Relaxed surfaces of Sr2La2O5 (Cmcm)

Miller indices refer to the conventional cell with roughly a = 3.7 Å, b = 11.7 Å, c = 15.1 Å. A slab's termination, or an adsorbate's site, needn't be the most stable one. Unless it was free, the lattice is the bulk crystal's, which may come from another functional.

A (110) slab (12 La, 30 O and 12 Sr atoms), relaxed in r2SCAN:
54
Lattice="6.2259 0 0 0 14.916 0 0 0 25.7295" pbc="T T F"
Sr 5.288 3.729 8.198
O 0.982 0.417 8.377
O 0.982 7.041 8.377
O 2.965 11.187 8.545
La 1.801 9.172 8.627
La 1.801 13.202 8.627
O 4.064 2.176 9.35
O 4.064 5.282 9.35
Sr 5.146 0.066 9.586
Sr 5.146 7.393 9.586
O 0.721 3.729 9.853
O 0.049 9.568 9.959
O 0.049 12.806 9.959
La 1.948 1.718 10.089
La 1.948 5.74 10.089
O 2.953 8.326 10.441
O 2.953 14.048 10.441
Sr 4.412 11.187 10.516
Sr 4.65 3.729 11.463
O 0.134 0.626 11.68
O 0.134 6.832 11.68
La 1.153 9.209 12.101
La 1.153 13.165 12.101
O 2.462 11.187 12.204
O 2.967 2.051 12.337
O 2.967 5.407 12.337
Sr 4.219 0 12.865
Sr 4.219 7.458 12.865
O 5.47 9.509 13.392
O 5.47 12.865 13.392
O 5.975 3.729 13.525
La 1.058 1.751 13.628
La 1.058 5.707 13.628
O 2.078 8.084 14.049
O 2.078 14.29 14.049
Sr 3.787 11.187 14.266
Sr 4.025 3.729 15.213
O 5.485 0.868 15.289
O 5.485 6.59 15.289
La 0.264 9.176 15.64
La 0.264 13.198 15.64
O 2.163 2.11 15.771
O 2.163 5.348 15.771
O 1.491 11.187 15.876
Sr 3.291 7.524 16.144
Sr 3.291 14.851 16.144
O 4.373 9.634 16.38
O 4.373 12.74 16.38
La 0.411 1.714 17.103
La 0.411 5.744 17.103
O 5.472 3.729 17.184
O 1.229 7.875 17.353
O 1.229 14.499 17.353
Sr 3.149 11.187 17.532

A (110) slab with F added as an adsorbate (1 F, 12 La, 30 O and 12 Sr atoms, net moment 1 μB), relaxed in r2SCAN with the first 35 atoms held:
55
Lattice="6.2259 0 0 0 14.916 0 0 0 25.7295" pbc="T T F"
Sr 5.288 3.729 6.948
O 0.982 0.417 7.127
O 0.982 7.041 7.127
O 2.965 11.187 7.295
La 1.801 9.172 7.377
La 1.801 13.202 7.377
O 4.064 2.176 8.1
O 4.064 5.282 8.1
Sr 5.146 0.066 8.336
Sr 5.146 7.393 8.336
O 0.721 3.729 8.603
O 0.049 9.568 8.709
O 0.049 12.806 8.709
La 1.948 1.718 8.839
La 1.948 5.74 8.839
O 2.953 8.326 9.191
O 2.953 14.048 9.191
Sr 4.412 11.187 9.266
Sr 4.65 3.729 10.213
O 0.134 0.626 10.43
O 0.134 6.832 10.43
La 1.153 9.209 10.851
La 1.153 13.165 10.851
O 2.462 11.187 10.954
O 2.967 2.051 11.087
O 2.967 5.407 11.087
Sr 4.219 0 11.615
Sr 4.219 7.458 11.615
O 5.47 9.509 12.142
O 5.47 12.865 12.142
O 5.975 3.729 12.275
La 1.058 1.751 12.378
La 1.058 5.707 12.378
O 2.078 8.084 12.799
O 2.078 14.29 12.799
Sr 3.768 11.15 13.022
Sr 4.017 3.83 13.925
O 5.515 0.797 14.032
O 5.479 6.568 13.972
La 0.278 9.158 14.333
La 0.251 13.176 14.365
O 2.206 2.096 14.519
O 2.118 5.335 14.496
O 1.496 11.207 14.634
Sr 3.319 14.839 14.881
O 4.371 9.643 15.03
Sr 3.361 7.428 15.066
O 4.384 12.736 15.156
La 0.45 1.695 15.83
O 5.608 3.656 15.87
La 0.314 5.835 15.939
O 1.181 7.914 16.074
O 1.238 14.543 16.132
Sr 3.186 11.118 16.28
F 4.496 6.476 16.926

A (110) slab with F added as an adsorbate (1 F, 12 La, 30 O and 12 Sr atoms, net moment 1 μB), relaxed in r2SCAN with the first 35 atoms held:
55
Lattice="6.2259 0 0 0 14.916 0 0 0 25.7295" pbc="T T F"
Sr 5.288 3.729 6.948
O 0.982 0.417 7.127
O 0.982 7.041 7.127
O 2.965 11.187 7.295
La 1.801 9.172 7.377
La 1.801 13.202 7.377
O 4.064 2.176 8.1
O 4.064 5.282 8.1
Sr 5.146 0.066 8.336
Sr 5.146 7.393 8.336
O 0.721 3.729 8.603
O 0.049 9.568 8.709
O 0.049 12.806 8.709
La 1.948 1.718 8.839
La 1.948 5.74 8.839
O 2.953 8.326 9.191
O 2.953 14.048 9.191
Sr 4.412 11.187 9.266
Sr 4.65 3.729 10.213
O 0.134 0.626 10.43
O 0.134 6.832 10.43
La 1.153 9.209 10.851
La 1.153 13.165 10.851
O 2.462 11.187 10.954
O 2.967 2.051 11.087
O 2.967 5.407 11.087
Sr 4.219 0 11.615
Sr 4.219 7.458 11.615
O 5.47 9.509 12.142
O 5.47 12.865 12.142
O 5.975 3.729 12.275
La 1.058 1.751 12.378
La 1.058 5.707 12.378
O 2.078 8.084 12.799
O 2.078 14.29 12.799
Sr 3.797 11.187 13.027
Sr 3.976 3.73 13.794
O 5.526 0.828 14.019
O 5.527 6.634 14.016
La 0.27 9.115 14.391
La 0.269 13.26 14.391
O 2.189 2.111 14.452
O 2.189 5.349 14.454
O 1.457 11.189 14.671
Sr 3.342 7.469 14.895
Sr 3.341 14.906 14.895
O 4.372 9.619 15.111
O 4.371 12.757 15.111
O 5.431 3.73 15.651
La 0.538 1.868 15.937
La 0.539 5.594 15.937
O 1.244 7.771 16.118
O 1.243 14.607 16.119
Sr 3.173 11.187 16.275
F 1.467 3.732 17.22

A (110) slab with F added as an adsorbate (1 F, 12 La, 30 O and 12 Sr atoms, net moment 1 μB), relaxed in r2SCAN with the first 35 atoms held:
55
Lattice="6.2259 0 0 0 14.916 0 0 0 25.7295" pbc="T T F"
Sr 5.288 3.729 6.948
O 0.982 0.417 7.127
O 0.982 7.041 7.127
O 2.965 11.187 7.295
La 1.801 9.172 7.377
La 1.801 13.202 7.377
O 4.064 2.176 8.1
O 4.064 5.282 8.1
Sr 5.146 0.066 8.336
Sr 5.146 7.393 8.336
O 0.721 3.729 8.603
O 0.049 9.568 8.709
O 0.049 12.806 8.709
La 1.948 1.718 8.839
La 1.948 5.74 8.839
O 2.953 8.326 9.191
O 2.953 14.048 9.191
Sr 4.412 11.187 9.266
Sr 4.65 3.729 10.213
O 0.134 0.626 10.43
O 0.134 6.832 10.43
La 1.153 9.209 10.851
La 1.153 13.165 10.851
O 2.462 11.187 10.954
O 2.967 2.051 11.087
O 2.967 5.407 11.087
Sr 4.219 0 11.615
Sr 4.219 7.458 11.615
O 5.47 9.509 12.142
O 5.47 12.865 12.142
O 5.975 3.729 12.275
La 1.058 1.751 12.378
La 1.058 5.707 12.378
O 2.078 8.084 12.799
O 2.078 14.29 12.799
Sr 3.748 11.217 13.034
Sr 3.991 3.799 13.901
O 5.475 0.884 14.039
O 5.374 6.495 13.998
La 0.256 9.196 14.289
La 0.269 13.132 14.415
O 2.158 2.121 14.532
O 2.116 5.374 14.567
O 1.499 11.142 14.687
O 4.398 9.681 14.814
Sr 3.302 14.811 14.897
Sr 3.294 7.599 15.145
O 4.416 12.737 15.174
La 0.411 1.666 15.842
La 0.303 5.708 15.821
O 5.452 3.758 15.94
O 0.942 7.724 16.122
O 1.219 14.533 16.092
Sr 3.279 10.984 16.378
F 3.34 8.794 17.253

A (110) slab with F added as an adsorbate (1 F, 12 La, 30 O and 12 Sr atoms, net moment 1 μB), relaxed in r2SCAN with the first 35 atoms held:
55
Lattice="6.2259 0 0 0 14.916 0 0 0 25.7295" pbc="T T F"
Sr 5.288 3.729 6.948
O 0.982 0.417 7.127
O 0.982 7.041 7.127
O 2.965 11.187 7.295
La 1.801 9.172 7.377
La 1.801 13.202 7.377
O 4.064 2.176 8.1
O 4.064 5.282 8.1
Sr 5.146 0.066 8.336
Sr 5.146 7.393 8.336
O 0.721 3.729 8.603
O 0.049 9.568 8.709
O 0.049 12.806 8.709
La 1.948 1.718 8.839
La 1.948 5.74 8.839
O 2.953 8.326 9.191
O 2.953 14.048 9.191
Sr 4.412 11.187 9.266
Sr 4.65 3.729 10.213
O 0.134 0.626 10.43
O 0.134 6.832 10.43
La 1.153 9.209 10.851
La 1.153 13.165 10.851
O 2.462 11.187 10.954
O 2.967 2.051 11.087
O 2.967 5.407 11.087
Sr 4.219 0 11.615
Sr 4.219 7.458 11.615
O 5.47 9.509 12.142
O 5.47 12.865 12.142
O 5.975 3.729 12.275
La 1.058 1.751 12.378
La 1.058 5.707 12.378
O 2.078 8.084 12.799
O 2.078 14.29 12.799
Sr 3.782 11.185 12.961
Sr 4.051 3.704 13.944
O 5.419 0.993 14.035
O 5.451 6.501 14.036
O 1.613 11.179 14.105
O 2.136 2.132 14.533
O 2.149 5.32 14.528
La 0.255 9.322 14.46
La 0.249 13.029 14.477
Sr 3.294 7.507 14.841
Sr 3.283 14.862 14.843
O 4.314 9.617 15.053
O 4.303 12.753 15.055
La 0.386 1.691 15.844
La 0.403 5.77 15.843
O 5.526 3.732 15.98
O 1.23 7.84 16.067
O 1.211 14.538 16.064
Sr 2.993 11.179 16.217
F 0.576 11.221 16.477

A (110) slab with F added as an adsorbate (1 F, 12 La, 30 O and 12 Sr atoms, net moment 1 μB), relaxed in HSE06+D4 with the first 35 atoms held:
55
Lattice="6.2259 0 0 0 14.916 0 0 0 25.7295" pbc="T T F"
Sr 5.288 3.729 6.948
O 0.982 0.417 7.127
O 0.982 7.041 7.127
O 2.965 11.187 7.295
La 1.801 9.172 7.377
La 1.801 13.202 7.377
O 4.064 2.176 8.1
O 4.064 5.282 8.1
Sr 5.146 0.066 8.336
Sr 5.146 7.393 8.336
O 0.721 3.729 8.603
O 0.049 9.568 8.709
O 0.049 12.806 8.709
La 1.948 1.718 8.839
La 1.948 5.74 8.839
O 2.953 8.326 9.191
O 2.953 14.048 9.191
Sr 4.412 11.187 9.266
Sr 4.65 3.729 10.213
O 0.134 0.626 10.43
O 0.134 6.832 10.43
La 1.153 9.209 10.851
La 1.153 13.165 10.851
O 2.462 11.187 10.954
O 2.967 2.051 11.087
O 2.967 5.407 11.087
Sr 4.219 0 11.615
Sr 4.219 7.458 11.615
O 5.47 9.509 12.142
O 5.47 12.865 12.142
O 5.975 3.729 12.275
La 1.058 1.751 12.378
La 1.058 5.707 12.378
O 2.078 8.084 12.799
O 2.078 14.29 12.799
Sr 3.79 11.114 12.987
Sr 3.975 3.819 13.886
O 5.525 0.776 14.016
O 5.514 6.564 13.965
La 0.308 9.161 14.32
La 0.236 13.163 14.327
O 2.199 2.071 14.486
O 2.117 5.311 14.47
O 1.491 11.239 14.619
Sr 3.324 14.828 14.844
Sr 3.377 7.419 15.035
O 4.388 9.624 14.995
O 4.402 12.748 15.161
La 0.454 1.681 15.784
O 5.536 3.525 15.91
La 0.354 5.881 15.901
O 1.225 7.913 16.02
O 1.226 14.61 16.141
Sr 3.207 11.076 16.224
F 4.493 6.35 16.868

A (110) slab with F added as an adsorbate (1 F, 12 La, 30 O and 12 Sr atoms, net moment 1 μB), relaxed in HSE06+D4 with the first 35 atoms held:
55
Lattice="6.2259 0 0 0 14.916 0 0 0 25.7295" pbc="T T F"
Sr 5.288 3.729 6.948
O 0.982 0.417 7.127
O 0.982 7.041 7.127
O 2.965 11.187 7.295
La 1.801 9.172 7.377
La 1.801 13.202 7.377
O 4.064 2.176 8.1
O 4.064 5.282 8.1
Sr 5.146 0.066 8.336
Sr 5.146 7.393 8.336
O 0.721 3.729 8.603
O 0.049 9.568 8.709
O 0.049 12.806 8.709
La 1.948 1.718 8.839
La 1.948 5.74 8.839
O 2.953 8.326 9.191
O 2.953 14.048 9.191
Sr 4.412 11.187 9.266
Sr 4.65 3.729 10.213
O 0.134 0.626 10.43
O 0.134 6.832 10.43
La 1.153 9.209 10.851
La 1.153 13.165 10.851
O 2.462 11.187 10.954
O 2.967 2.051 11.087
O 2.967 5.407 11.087
Sr 4.219 0 11.615
Sr 4.219 7.458 11.615
O 5.47 9.509 12.142
O 5.47 12.865 12.142
O 5.975 3.729 12.275
La 1.058 1.751 12.378
La 1.058 5.707 12.378
O 2.078 8.084 12.799
O 2.078 14.29 12.799
Sr 3.808 11.191 12.995
Sr 4.184 3.684 13.936
O 5.532 0.943 14.045
O 5.446 6.527 13.973
La 0.283 9.222 14.332
O 2.23 2.184 14.449
La 0.299 13.22 14.388
O 2.187 5.23 14.609
O 1.493 11.224 14.617
Sr 3.346 14.875 14.857
O 4.363 9.673 15.047
Sr 3.333 7.559 15.058
O 4.405 12.784 15.113
La 0.526 1.766 15.841
O 5.615 3.716 15.843
La 0.091 5.918 16.035
O 1.183 7.89 15.955
O 1.298 14.532 16.04
Sr 3.187 11.219 16.237
F 4.379 6.666 17.014

A (110) slab with F added as an adsorbate (1 F, 12 La, 30 O and 12 Sr atoms, net moment 1 μB), relaxed in HSE06+D4 with the first 35 atoms held:
55
Lattice="6.2259 0 0 0 14.916 0 0 0 25.7295" pbc="T T F"
Sr 5.288 3.729 6.948
O 0.982 0.417 7.127
O 0.982 7.041 7.127
O 2.965 11.187 7.295
La 1.801 9.172 7.377
La 1.801 13.202 7.377
O 4.064 2.176 8.1
O 4.064 5.282 8.1
Sr 5.146 0.066 8.336
Sr 5.146 7.393 8.336
O 0.721 3.729 8.603
O 0.049 9.568 8.709
O 0.049 12.806 8.709
La 1.948 1.718 8.839
La 1.948 5.74 8.839
O 2.953 8.326 9.191
O 2.953 14.048 9.191
Sr 4.412 11.187 9.266
Sr 4.65 3.729 10.213
O 0.134 0.626 10.43
O 0.134 6.832 10.43
La 1.153 9.209 10.851
La 1.153 13.165 10.851
O 2.462 11.187 10.954
O 2.967 2.051 11.087
O 2.967 5.407 11.087
Sr 4.219 0 11.615
Sr 4.219 7.458 11.615
O 5.47 9.509 12.142
O 5.47 12.865 12.142
O 5.975 3.729 12.275
La 1.058 1.751 12.378
La 1.058 5.707 12.378
O 2.078 8.084 12.799
O 2.078 14.29 12.799
Sr 3.829 11.177 12.98
Sr 3.955 3.75 13.746
O 5.533 0.781 13.978
O 5.538 6.551 14.054
La 0.237 13.277 14.341
O 2.178 2.13 14.412
O 2.206 5.361 14.428
La 0.301 9.14 14.393
O 1.427 11.23 14.681
Sr 3.337 0.023 14.865
Sr 3.357 7.494 14.861
O 4.394 9.632 15.067
O 4.373 12.801 15.106
O 5.305 3.582 15.718
La 0.504 1.883 15.867
La 0.581 5.656 15.896
O 1.285 7.795 16.056
Sr 3.195 11.177 16.217
O 1.221 14.74 16.152
F 1.436 3.74 17.146

A (110) slab (12 La, 30 O and 12 Sr atoms), relaxed in HSE06+D4 with the first 35 atoms held:
54
Lattice="6.2259 0 0 0 14.916 0 0 0 25.7295" pbc="T T F"
Sr 5.288 3.729 6.948
O 0.982 0.417 7.127
O 0.982 7.041 7.127
O 2.965 11.187 7.295
La 1.801 9.172 7.377
La 1.801 13.202 7.377
O 4.064 2.176 8.1
O 4.064 5.282 8.1
Sr 5.146 0.066 8.336
Sr 5.146 7.393 8.336
O 0.721 3.729 8.603
O 0.049 9.568 8.709
O 0.049 12.806 8.709
La 1.948 1.718 8.839
La 1.948 5.74 8.839
O 2.953 8.326 9.191
O 2.953 14.048 9.191
Sr 4.412 11.187 9.266
Sr 4.65 3.729 10.213
O 0.134 0.626 10.43
O 0.134 6.832 10.43
La 1.153 9.209 10.851
La 1.153 13.165 10.851
O 2.462 11.187 10.954
O 2.967 2.051 11.087
O 2.967 5.407 11.087
Sr 4.219 0 11.615
Sr 4.219 7.458 11.615
O 5.47 9.509 12.142
O 5.47 12.865 12.142
O 5.975 3.729 12.275
La 1.058 1.751 12.378
La 1.058 5.707 12.378
O 2.078 8.084 12.799
O 2.078 14.29 12.799
Sr 3.807 11.187 12.984
Sr 4.019 3.729 13.949
O 5.486 0.868 14.015
O 5.486 6.59 14.015
La 0.261 9.179 14.375
La 0.261 13.195 14.375
O 2.162 2.107 14.494
O 2.162 5.351 14.494
O 1.469 11.187 14.614
Sr 3.287 7.527 14.87
Sr 3.287 14.848 14.87
O 4.374 9.628 15.102
O 4.374 12.746 15.102
La 0.409 1.712 15.808
La 0.409 5.746 15.808
O 5.485 3.729 15.899
O 1.225 7.869 16.06
O 1.225 14.505 16.06
Sr 3.155 11.187 16.226
